Relaxed point defects in Co3GeSi2 (P6/mmm)

Each is one defect in a periodic cell, named by the atoms that it adds and removes. Nearby atoms may have rearranged, and its site needn't be the most stable one. Unless it was free, the lattice is the bulk crystal's, which may come from another functional.

One interstitial H atom (Co6Ge2HSi4), relaxed in r2SCAN with the lattice free:
13
Lattice="2.4585 4.2583 0 2.4585 -4.2583 0 0 0 -7.2832" pbc="T T T"
Ge 2.46 4.181 -7.131
Si 2.46 -1.496 -5.47
Si 2.46 1.343 -5.47
H 2.46 4.181 -5.47
Ge 2.46 4.181 -3.81
Co 2.46 -0.077 -3.641
Co 1.231 2.052 -3.641
Co 3.689 2.052 -3.641
Si 2.46 -1.496 -1.829
Si 2.46 1.343 -1.829
Co 2.46 -0.077 -0.017
Co 1.231 2.052 -0.017
Co 3.689 2.052 -0.017

One interstitial N atom (Co36Ge12NSi24), relaxed in r2SCAN with the lattice free:
73
Lattice="4.8699 8.4349 0.0008 4.919 -8.4632 -0.0004 -0.0005 -0.0008 -11.046" pbc="T T T"
Co 3.764 -6.45 -10.993
Co 6.17 -2.229 -11.041
Ge 0.014 0.02 -10.985
Co 2.325 0.004 -10.993
Ge 2.445 4.231 -11.028
Co 4.778 4.198 -11.041
Co 3.708 6.419 -11.042
Si 4.818 -5.437 -9.22
Si 4.87 -2.838 -9.219
Si 2.455 -1.469 -9.22
Si 7.329 -1.417 -9.218
Si 2.675 1.424 -9.219
Si 7.293 1.362 -9.219
N 1.646 2.848 -9.223
Si 4.9 2.768 -9.219
Si 4.901 5.608 -9.218
Co 3.766 -6.449 -7.446
Co 1.28 -2.201 -7.365
Co 6.169 -2.226 -7.394
Co 3.725 -2.001 -7.369
Ge 0.015 0.022 -7.45
Co 2.324 0.007 -7.445
Co 7.247 -0.023 -7.365
Co 6.197 2.195 -7.369
Ge 2.45 4.239 -7.391
Co 4.781 4.199 -7.394
Co 3.708 6.419 -7.392
Co 4.726 -4.208 -7.282
Ge 4.925 -0.032 -7.338
Co 3.785 1.958 -7.282
Ge 7.302 4.219 -7.338
Co 1.298 2.245 -7.235
Si 4.873 -5.657 -5.528
Si 4.899 -2.775 -5.517
Si 2.441 -1.38 -5.547
Si 7.35 -1.433 -5.543
Si 2.456 1.361 -5.528
Si 7.376 1.394 -5.546
Si 4.94 2.824 -5.516
Si 4.876 5.618 -5.542
Co 3.769 -6.461 -3.697
Ge 2.468 -4.204 -3.696
Co 4.787 -4.229 -3.696
Co 1.286 -2.205 -3.695
Co 6.192 -2.225 -3.697
Co 3.735 -1.988 -3.695
Ge 0.001 -0.002 -3.696
Co 2.312 0.003 -3.697
Ge 4.917 0.005 -3.696
Co 7.24 -0.019 -3.694
Co 3.737 2.001 -3.695
Co 1.287 2.224 -3.699
Co 6.203 2.21 -3.695
Ge 2.44 4.222 -3.7
Co 4.769 4.219 -3.697
Co 3.71 6.421 -3.697
Si 4.875 -5.66 -1.867
Si 4.902 -2.775 -1.875
Si 2.454 1.361 -1.866
Si 4.938 2.828 -1.875
Si 2.441 -1.38 -1.845
Si 7.351 -1.437 -1.848
Si 7.377 1.394 -1.845
Si 4.873 5.617 -1.848
Co 1.294 2.237 -0.157
Co 4.726 -4.21 -0.113
Ge 4.924 -0.033 -0.057
Co 3.783 1.957 -0.113
Ge 7.302 4.217 -0.056
Co 1.28 -2.203 -0.028
Co 3.725 -2.003 -0.024
Co 7.245 -0.024 -0.028
Co 6.195 2.194 -0.024
